Relaxed point defects in CdZn2Be2S5 (P1)

Each is one defect in a periodic cell, named by the atoms that it adds and removes. Nearby atoms may have rearranged, and its site needn't be the most stable one. Unless it was free, the lattice is the bulk crystal's, which may come from another functional.

P in place of one S atom (Be10Cd5PS24Zn10, charge +1), relaxed in r2SCAN+rVV10:
50
Lattice="3.1727 2.6134 -8.8705 3.2323 -8.1524 -4.4816 -8.6167 -1.7891 -4.4684" pbc="T T T"
Be -3.246 -4.888 -15.199
S -3.11 -2.863 -14.508
S -2.382 -6.248 -13.793
Cd 6.355 -5.491 -13.326
Cd -0.061 -5.425 -13.326
S -0.164 -3.041 -12.62
Zn 2.122 -2.605 -12.459
Zn -4.23 -2.512 -12.521
Zn -3.189 -6.047 -11.612
Zn 3.298 -6.026 -11.634
Zn -2.096 0.253 -11.609
S 1.103 -6.817 -11.527
S -4.301 -0.415 -11.522
S -3.091 -3.82 -10.997
S 3.409 -3.825 -10.985
Be -1.134 -3.115 -10.723
S -2.039 -7.346 -10.06
S -0.987 -1.095 -9.973
Be -0.082 -6.567 -9.781
Be -5.456 -0.135 -9.777
Be 0.981 -0.248 -9.729
S -0.229 -4.479 -9.354
S 0.805 1.8 -9.318
Cd -4.598 -3.585 -9.023
Cd 2.09 -3.648 -8.865
Zn -2.384 -0.499 -8.32
S 0.978 -7.553 -8.224
S -5.479 -7.48 -8.221
S -4.515 -1.215 -8.189
S 2.124 -1.209 -8.234
Zn -3.207 -6.972 -8.065
Zn 3.262 -7.09 -8.046
S -3.247 -4.794 -7.19
Zn -0.965 -4.357 -7.168
S 3.228 -4.985 -7.099
S -1.971 -8.293 -6.603
S -7.341 -1.97 -6.545
Be 1.357 -1.007 -6.377
Be -0.007 -7.64 -6.339
Be -5.409 -1.209 -6.254
S -0.231 -2.281 -6.056
S 0.084 -5.682 -5.6
S 1.226 0.868 -5.579
Be 2.031 -4.865 -5.375
Be -4.332 -4.669 -5.375
P 1.566 -2.801 -4.929
S -4.478 -2.596 -4.919
Cd -2.182 -1.793 -4.405
Zn 1.105 -2.417 -2.675
S -1.103 -3.118 -2.596

P in place of one S atom (Be10Cd5PS24Zn10, charge +3), loosely relaxed in r2SCAN+rVV10:
50
Lattice="3.1727 2.6134 -8.8705 3.2323 -8.1524 -4.4816 -8.6167 -1.7891 -4.4684" pbc="T T T"
Be -3.211 -4.888 -15.194
S -3.103 -2.877 -14.49
Be -1.221 -2.269 -13.883
S -2.369 -6.233 -13.842
Cd -0.044 -5.528 -13.292
S -0.085 -3.145 -12.493
Zn 2.171 -2.587 -12.464
Zn -4.262 -2.539 -12.488
Zn 3.305 -6.057 -11.673
Zn -3.169 -5.99 -11.672
S 1.163 -6.908 -11.583
S -4.314 -0.38 -11.636
S 3.473 -3.847 -11.056
Zn -2.225 0.283 -11.146
S -3.059 -3.795 -10.957
Be -1.103 -3.125 -10.665
S -1.973 -7.347 -10.184
S -0.908 -1.115 -9.953
Be 0.012 -6.635 -9.868
Be -5.476 -0.103 -9.878
Be 1.048 -0.245 -9.719
S -0.148 -4.56 -9.433
S 0.851 1.803 -9.345
Cd 2.194 -3.646 -8.967
Cd -4.462 -3.588 -8.926
S -4.508 -1.109 -8.353
Zn -3.172 -7.419 -8.292
S 1.004 -7.541 -8.243
S -5.404 -7.374 -8.21
S 2.054 -1.268 -8.154
Zn 3.263 -7.028 -8.102
Zn -2.249 -0.816 -8.078
Zn -0.412 -4.419 -7.261
S 3.263 -4.929 -7.121
S -1.9 -8.223 -6.605
P -3.44 -3.817 -6.607
S -1.646 -2.63 -6.613
S -7.349 -1.909 -6.62
Be -5.438 -1.128 -6.508
Be 0.109 -7.599 -6.337
Be 1.542 -1.074 -6.21
S 1.205 0.833 -5.617
S 0.228 -5.628 -5.541
Be 2.172 -4.706 -5.37
S -4.527 -2.629 -5.172
S 1.801 -2.636 -4.93
Cd 3.179 -8.009 -4.532
Cd -2.25 -1.792 -4.199
Zn 1.183 -2.345 -2.676
S -0.994 -3.134 -2.595

P in place of one S atom (Be10Cd5PS24Zn10, charge +2, atomic moments summing to 0.6 μB), relaxed in r2SCAN+rVV10:
50
Lattice="3.1727 2.6134 -8.8705 3.2323 -8.1524 -4.4816 -8.6167 -1.7891 -4.4684" pbc="T T T"
Be -3.251 -4.921 -15.18
S -3.094 -2.874 -14.523
S -2.387 -6.254 -13.775
Cd 6.361 -5.518 -13.339
Cd -0.059 -5.435 -13.328
S -0.176 -3.048 -12.62
Zn 2.095 -2.644 -12.454
Zn -4.225 -2.508 -12.521
Zn 3.283 -6.01 -11.651
Zn -3.189 -6.048 -11.602
Zn -2.089 0.254 -11.623
S 1.105 -6.823 -11.53
S -4.293 -0.417 -11.534
S -3.089 -3.818 -11.01
S 3.404 -3.822 -10.974
Be -1.131 -3.107 -10.722
S -2.039 -7.351 -10.065
S -0.968 -1.089 -9.992
Be -0.085 -6.565 -9.795
Be -5.45 -0.128 -9.782
Be 0.994 -0.246 -9.737
S -0.232 -4.48 -9.359
S 0.812 1.794 -9.328
Cd -4.537 -3.577 -9.005
Cd 2.076 -3.642 -8.872
Zn -2.375 -0.48 -8.351
S -5.472 -7.522 -8.197
S 0.973 -7.538 -8.225
S -4.502 -1.213 -8.205
S 2.131 -1.197 -8.232
Zn -3.199 -6.991 -8.069
Zn 3.223 -7.027 -8.059
S -3.242 -4.817 -7.187
Zn -0.97 -4.418 -7.183
S 3.19 -4.918 -7.033
S -1.969 -8.301 -6.603
S -7.338 -1.933 -6.595
Be 1.315 -0.931 -6.404
Be -0.012 -7.656 -6.339
Be -5.386 -1.201 -6.27
S -0.173 -2.302 -6.051
S 0.065 -5.701 -5.582
S 1.215 0.913 -5.574
Be -4.317 -4.67 -5.375
Be 2 -4.958 -5.294
P 1.569 -2.806 -4.949
S -4.475 -2.599 -4.939
Cd -2.204 -1.767 -4.4
S -1.084 -3.129 -2.636
Zn 1.076 -2.383 -2.549

P in place of one S atom (Be20Cd10PS49Zn20, charge -1), relaxed in r2SCAN+rVV10:
100
Lattice="-12.9021 0.0686 -0.0213 6.3915 10.7315 -4.3783 1.0666 -9.9759 -8.9394" pbc="T T T"
Zn -2.083 0.239 -11.572
Zn 4.357 0.221 -11.556
S 2.139 -0.462 -11.515
S -4.308 -0.44 -11.519
S -3.035 -3.803 -11.012
S 3.412 -3.831 -11.011
S -1.958 2.45 -11
S 4.462 2.452 -10.965
Be -7.532 -3.06 -10.742
Be -1.07 -3.098 -10.73
Be -0.025 3.217 -10.692
Be 6.424 3.18 -10.688
S -0.947 -1.074 -10.025
S -7.406 -1.026 -10.034
Be -6.509 -6.501 -9.795
Be -0.049 -6.542 -9.769
Be -5.443 -0.212 -9.755
Be 1.012 -0.249 -9.74
S -0.218 -4.466 -9.362
S -6.661 -4.428 -9.367
S 0.83 1.828 -9.309
S -5.616 1.863 -9.316
Cd -5.408 -9.886 -8.933
Cd 1.042 -9.925 -8.909
Cd -4.353 -3.599 -8.884
Cd -3.286 2.731 -8.907
Cd 2.151 -3.695 -8.806
Cd 3.15 2.657 -8.846
S -5.461 -7.486 -8.212
S 0.971 -7.538 -8.198
S -4.392 -1.192 -8.175
S 2.037 -1.223 -8.175
Zn -3.186 -7.009 -8.06
Zn -9.617 -6.901 -8.054
S -3.366 5.095 -8.091
S 3.096 5.057 -8.115
Zn -8.592 -0.705 -8.032
Zn -2.117 -0.712 -8.038
Zn 5.368 5.53 -7.975
Zn -1.087 5.566 -8.026
Zn -7.507 -4.187 -7.159
Zn -0.951 -4.225 -7.17
P -9.651 -4.874 -7.064
S -3.182 -4.898 -7.091
S -8.588 1.428 -7.072
S -2.148 1.406 -7.075
Zn -6.377 2.119 -7.127
Zn 0.068 2.082 -7.118
S 5.356 7.649 -7.011
S -1.095 7.683 -7.043
S -0.862 -1.982 -6.565
S -7.273 -1.925 -6.579
S -6.267 4.346 -6.507
S 0.181 4.315 -6.522
Be 1.099 -1.261 -6.28
Be -5.343 -1.209 -6.281
Be 2.137 5.031 -6.232
Be -4.304 5.062 -6.221
S -6.267 -5.493 -5.61
S 0.128 -5.536 -5.579
S -5.23 0.813 -5.572
S 1.205 0.769 -5.564
S -4.196 7.095 -5.534
S 2.249 7.061 -5.538
Be -10.792 -4.657 -5.333
Be -4.326 -4.693 -5.328
Be -3.268 1.615 -5.3
Be 3.173 1.574 -5.29
Be -2.226 7.9 -5.276
Be 4.214 7.866 -5.257
S -10.986 -2.564 -4.882
S -4.492 -2.607 -4.897
S 2.986 3.646 -4.841
S -3.45 3.681 -4.836
S 4.043 9.937 -4.814
S -2.399 9.97 -4.835
Cd -8.642 -1.774 -4.498
Cd -2.169 -1.783 -4.446
Cd -7.599 4.55 -4.4
Cd -1.122 4.515 -4.398
S -8.693 0.634 -3.742
S -2.237 0.619 -3.717
S -1.192 6.92 -3.691
S -7.647 6.956 -3.7
Zn -6.423 1.131 -3.588
Zn 0.043 1.107 -3.568
Zn -5.372 7.426 -3.543
Zn 1.086 7.39 -3.529
Zn -5.275 -2.361 -2.714
Zn -11.724 -2.314 -2.708
Zn -4.218 3.937 -2.651
S -6.428 3.24 -2.618
S 0.025 3.214 -2.598
Zn 2.243 3.91 -2.628
S -11.603 -0.085 -2.108
S -5.154 -0.129 -2.113
Be -9.637 0.631 -1.844
Be -3.196 0.591 -1.826
S -9.524 2.637 -1.134
S -3.083 2.612 -1.115

P in place of one S atom (Be20Cd10PS49Zn20, atomic moments summing to 0.6 μB), relaxed in r2SCAN+rVV10:
100
Lattice="-12.9021 0.0686 -0.0213 6.3915 10.7315 -4.3783 1.0666 -9.9759 -8.9394" pbc="T T T"
Zn 4.359 0.22 -11.56
Zn -2.109 0.3 -11.585
S 2.144 -0.473 -11.513
S -4.311 -0.42 -11.522
S -3.038 -3.804 -11.026
S 3.427 -3.845 -11.027
S 4.469 2.452 -10.972
S -2.005 2.573 -11.003
Be -7.518 -3.057 -10.738
Be -1.09 -3.073 -10.745
Be -0.014 3.217 -10.699
Be 6.422 3.184 -10.675
S -7.408 -1.03 -10.034
S -0.972 -1.04 -10.04
Be -6.485 -6.505 -9.801
Be -0.064 -6.541 -9.793
Be -5.449 -0.212 -9.756
Be 1.008 -0.278 -9.748
S -0.249 -4.465 -9.356
S -6.652 -4.438 -9.36
S 0.823 1.803 -9.313
S -5.623 1.863 -9.32
Cd -5.394 -9.897 -8.938
Cd 1.039 -9.924 -8.924
Cd 2.108 -3.749 -8.906
Cd -4.342 -3.601 -8.897
Cd -3.31 2.715 -8.861
Cd 3.147 2.66 -8.86
S -5.457 -7.497 -8.213
S 0.971 -7.519 -8.204
Zn -9.658 -6.923 -8.19
S 2.047 -1.306 -8.173
S -4.407 -1.2 -8.18
Zn -3.183 -7.015 -8.068
S -3.363 5.098 -8.102
S 3.097 5.051 -8.118
Zn -8.583 -0.718 -8.036
Zn -2.138 -0.718 -8.036
Zn 5.362 5.533 -7.966
Zn -1.084 5.569 -8
S -3.192 -4.906 -7.096
Zn -7.426 -4.224 -7.144
Zn -0.976 -4.219 -7.148
S 4.304 1.339 -7.069
S -2.146 1.397 -7.074
Zn -6.386 2.111 -7.127
Zn 0.068 2.08 -7.118
P -9.619 -4.857 -7.026
S -1.092 7.685 -7.031
S 5.352 7.65 -7.012
S -7.291 -1.962 -6.576
S -0.872 -1.982 -6.568
S -6.268 4.34 -6.521
S 0.184 4.309 -6.521
Be 1.087 -1.275 -6.279
Be -5.346 -1.23 -6.283
Be 2.141 5.026 -6.237
Be -4.313 5.064 -6.223
S -6.253 -5.51 -5.589
S 0.127 -5.532 -5.576
S -5.24 0.797 -5.58
S 1.206 0.754 -5.579
S -4.196 7.098 -5.534
S 2.257 7.054 -5.535
Be -4.312 -4.692 -5.325
Be -10.821 -4.645 -5.29
Be -3.278 1.609 -5.305
Be 3.173 1.56 -5.305
Be -2.23 7.907 -5.268
Be 4.217 7.869 -5.253
S -10.974 -2.566 -4.887
S -4.499 -2.617 -4.894
S 3.003 3.636 -4.867
S -3.454 3.68 -4.851
S 4.044 9.944 -4.818
S -2.402 9.987 -4.829
Cd -8.628 -1.768 -4.478
Cd -2.181 -1.783 -4.444
Cd -1.134 4.519 -4.405
Cd -7.586 4.556 -4.406
S -8.692 0.637 -3.748
S -2.241 0.619 -3.725
S -1.195 6.922 -3.689
S -7.645 6.956 -3.696
Zn -6.417 1.127 -3.592
Zn 0.034 1.099 -3.581
Zn -5.374 7.437 -3.547
Zn 1.082 7.393 -3.545
Zn -5.268 -2.365 -2.708
Zn -11.733 -2.32 -2.699
Zn -4.22 3.934 -2.668
Zn 2.238 3.904 -2.687
S -6.427 3.236 -2.624
S 0.023 3.214 -2.609
S -11.605 -0.086 -2.121
S -5.15 -0.132 -2.118
Be -9.64 0.618 -1.859
Be -3.195 0.592 -1.833
S -9.511 2.648 -1.174
S -3.085 2.614 -1.126
